Relaxed point defects in Mo4SeS7 (P63mc)

Each is one defect in a periodic cell, named by the atoms that it adds and removes. Nearby atoms may have rearranged, and its site needn't be the most stable one. Unless it was free, the lattice is the bulk crystal's, which may come from another functional.

One S vacancy (Mo56S97Se14, charge -2), loosely relaxed in r2SCAN+rVV10:
167
Lattice="-6.3764 0 12.5558 -9.5646 -5.5221 -12.5558 -3.1882 -16.5664 0" pbc="T T T"
S -12.767 -18.403 -10.953
S -11.158 -15.63 -10.973
S -11.163 -10.114 -10.957
S -9.572 -7.353 -10.968
Mo -12.762 -20.259 -9.434
Mo -11.151 -17.471 -9.436
Mo -12.747 -14.722 -9.415
Mo -9.562 -14.727 -9.414
Mo -11.169 -11.948 -9.406
Mo -9.569 -9.184 -9.408
Mo -11.157 -6.438 -9.41
Mo -7.984 -6.399 -9.436
S -14.343 -21.168 -7.863
S -9.556 -18.472 -7.909
S -11.151 -15.652 -7.867
S -12.748 -12.887 -7.86
S -11.161 -10.113 -7.857
S -7.963 -10.081 -7.854
S -9.549 -7.339 -7.87
S -7.898 -4.56 -7.92
Se -12.746 -18.412 -7.719
Se -9.562 -12.875 -7.699
S -15.941 -20.248 -4.674
S -12.75 -20.249 -4.7
S -14.347 -17.485 -4.699
S -11.156 -17.487 -4.698
S -7.97 -17.49 -4.697
S -12.753 -14.725 -4.669
S -9.565 -14.728 -4.696
S -6.378 -14.726 -4.67
S -14.346 -11.964 -4.693
S -11.16 -11.965 -4.695
S -7.97 -11.964 -4.696
S -12.754 -9.205 -4.696
S -9.564 -9.203 -4.673
S -6.375 -9.2 -4.698
S -11.157 -6.441 -4.698
S -7.967 -6.441 -4.701
S -4.778 -6.437 -4.692
S -6.371 -3.684 -4.671
Mo -15.941 -18.394 -3.144
Mo -12.752 -18.408 -3.147
Mo -9.564 -18.396 -3.141
Mo -14.358 -15.653 -3.141
Mo -11.148 -15.654 -3.14
Mo -7.983 -15.655 -3.141
Mo -12.752 -12.873 -3.139
Mo -9.565 -12.886 -3.143
Mo -6.377 -12.872 -3.141
Mo -14.335 -10.13 -3.138
Mo -11.17 -10.131 -3.142
Mo -7.959 -10.129 -3.143
Mo -4.795 -10.131 -3.142
Mo -12.752 -7.363 -3.145
Mo -6.375 -7.361 -3.144
Mo -9.563 -7.348 -3.143
Mo -11.146 -4.608 -3.144
Mo -7.98 -4.609 -3.143
Mo -4.771 -4.608 -3.132
Mo -3.19 -1.843 -3.14
S -14.345 -17.488 -1.594
S -11.16 -17.489 -1.591
S -7.971 -17.488 -1.589
S -15.941 -14.726 -1.59
S -9.565 -14.725 -1.591
S -14.347 -11.964 -1.588
S -11.157 -11.963 -1.59
S -7.972 -11.964 -1.592
S -4.782 -11.965 -1.592
S -12.751 -9.2 -1.59
S -6.377 -9.202 -1.593
S -14.345 -6.441 -1.593
S -11.158 -6.441 -1.593
S -7.969 -6.442 -1.593
S -4.783 -6.445 -1.586
S -9.565 -3.68 -1.593
S -3.187 -3.68 -1.584
S -1.595 -0.92 -1.591
Se -15.941 -20.247 -1.43
Se -12.752 -14.726 -1.425
Se -6.377 -14.726 -1.427
Se -9.564 -9.203 -1.427
Se -3.189 -9.205 -1.426
Se -6.379 -3.68 -1.423
S -17.578 -21.164 1.536
S -15.968 -18.362 1.524
S -9.55 -7.376 1.546
S -11.186 -4.596 1.506
S -12.772 -18.462 1.619
S -9.594 -18.419 1.605
S -11.182 -15.662 1.6
S -7.996 -15.655 1.604
S -14.352 -15.636 1.583
S -4.805 -15.65 1.589
S -15.935 -12.865 1.622
S -12.758 -12.868 1.602
S -9.58 -12.888 1.629
S -6.389 -12.892 1.596
S -14.342 -10.095 1.597
S -11.162 -10.106 1.599
S -7.97 -10.13 1.593
S -4.776 -10.128 1.587
S -6.353 -7.378 1.6
S -3.178 -7.358 1.59
S -12.725 -7.326 1.612
S -7.978 -4.606 1.563
S -4.792 -4.604 1.595
S -3.209 -1.842 1.625
Mo -15.957 -20.211 2.99
Mo -14.394 -17.489 3.114
Mo -11.18 -17.505 3.147
Mo -12.768 -14.719 3.147
Mo -6.39 -14.733 3.149
Mo -4.799 -11.959 3.14
Mo -12.744 -9.182 3.142
Mo -9.557 -9.19 3.139
Mo -6.369 -9.224 3.14
Mo -7.968 -6.453 3.113
Mo -11.028 -6.362 3.076
Mo -4.763 -6.44 3.143
Mo -9.614 -3.839 3.101
Mo -6.397 -3.696 3.146
Mo -8.005 -17.491 3.156
Mo -9.59 -14.749 3.157
Mo -7.966 -11.96 3.15
Mo -14.335 -11.929 3.153
Mo -11.175 -11.943 3.154
Mo -3.2 -3.695 3.152
S -14.357 -15.666 4.681
S -11.195 -15.669 4.703
S -7.989 -15.653 4.701
S -12.761 -12.873 4.699
S -6.38 -12.888 4.694
S -11.16 -10.089 4.695
S -7.971 -10.113 4.693
S -4.775 -10.127 4.69
S -9.55 -7.3 4.689
S -8.034 -4.654 4.69
S -4.802 -4.611 4.697
S -6.416 -1.86 4.701
Se -12.839 -18.532 4.813
Se -6.377 -7.367 4.84
Se -12.672 -7.235 4.804
Se -9.578 -12.883 4.86
Se -3.201 -1.841 4.86
S -11.161 -17.49 7.861
S -9.567 -14.727 7.858
S -11.161 -11.963 7.858
S -7.97 -11.962 7.858
S -9.565 -9.2 7.887
S -6.376 -9.203 7.861
S -7.971 -6.441 7.863
S -9.566 -3.686 7.866
S -6.379 -3.683 7.889
S -4.784 -0.92 7.859
Mo -11.149 -15.653 9.414
Mo -7.983 -15.652 9.412
Mo -9.566 -12.885 9.409
Mo -7.96 -10.13 9.415
Mo -6.377 -7.363 9.415
Mo -9.563 -7.348 9.418
Mo -7.983 -4.611 9.421
Mo -6.377 -1.828 9.416
S -9.566 -14.724 10.963
S -7.973 -11.966 10.963
S -7.968 -6.444 10.971
Se -6.375 -3.68 11.132
